Relaxed crystal structures

CrRuO4 (Cmmm), relaxed in r2SCANh:
{"group": "Cmmm", "cell": {"a": 6.468, "b": 6.345, "c": 2.943}, "sites": [["Cr", "2a", 0, 0, 0], ["Ru", "2c", 0.5, 0, 0.5], ["O", "4g", 0.3005, 0, 0], ["O", "4j", 0, 0.1958, 0.5]]}

CrRuO4 (I41md), relaxed in r2SCANh:
{"group": "I4_1md", "cell": {"a": 6.421, "c": 5.916}, "sites": [["Cr", "4a", 0, 0, 0], ["Ru", "4a", 0, 0, 0.4888], ["O", "8b", 0, 0.1985, 0.2526], ["O", "8b", 0, 0.1929, 0.7464]]}

MnTcO4 (Cmmm), relaxed in r2SCAN:
{"group": "Cmmm", "cell": {"a": 6.429, "b": 6.376, "c": 2.958}, "sites": [["Mn", "2a", 0, 0, 0], ["Tc", "2c", 0.5, 0, 0.5], ["O", "4g", 0.2961, 0, 0], ["O", "4j", 0, 0.1898, 0.5]]}

MnTcO4 (I41md), relaxed in r2SCAN:
{"group": "I4_1md", "cell": {"a": 6.394, "c": 5.948}, "sites": [["Mn", "4a", 0, 0, 0], ["Tc", "4a", 0, 0, 0.4993], ["O", "8b", 0, 0.1968, 0.2424], ["O", "8b", 0, 0.1934, 0.7591]]}
